Relaxed structures from a DFT study of gaseous Pd(PMe3); name: (trimethylphosphine)palladium

They can include metastable forms and fragments. An ion may have rearranged or come apart. Learned potentials proposed many of the starting structures.

The neutral form of Pd(PMe3) (3 C, 9 H, 1 P and 1 Pd atoms, singlet), relaxed in ωB97X-D3(BJ):
14
pbc="F F F"
Pd -0.847 -2.607 0.717
C -1.396 0.753 0.407
P -0.198 -0.609 0.167
C 1.264 0.062 1.039
C 0.286 -0.339 -1.576
H -1.685 0.8 1.467
H -0.973 1.723 0.1
H -2.302 0.547 -0.183
H 2.124 -0.602 0.868
H 1.513 1.078 0.69
H 1.063 0.086 2.119
H 0.599 0.704 -1.753
H -0.564 -0.58 -2.231
H 1.114 -1.016 -1.832

The cation of Pd(PMe3) (3 C, 9 H, 1 P and 1 Pd atoms, charge +1, doublet), relaxed in ωB97X-D3(BJ):
14
pbc="F F F"
Pd -0.754 -2.546 0.738
C -1.434 0.741 0.47
P -0.139 -0.471 0.136
C 1.333 0.081 1.021
C 0.237 -0.361 -1.624
H -1.667 0.755 1.544
H -1.095 1.743 0.162
H -2.344 0.482 -0.09
H 2.173 -0.596 0.81
H 1.602 1.099 0.7
H 1.141 0.085 2.104
H 0.534 0.668 -1.88
H -0.648 -0.637 -2.216
H 1.061 -1.045 -1.875
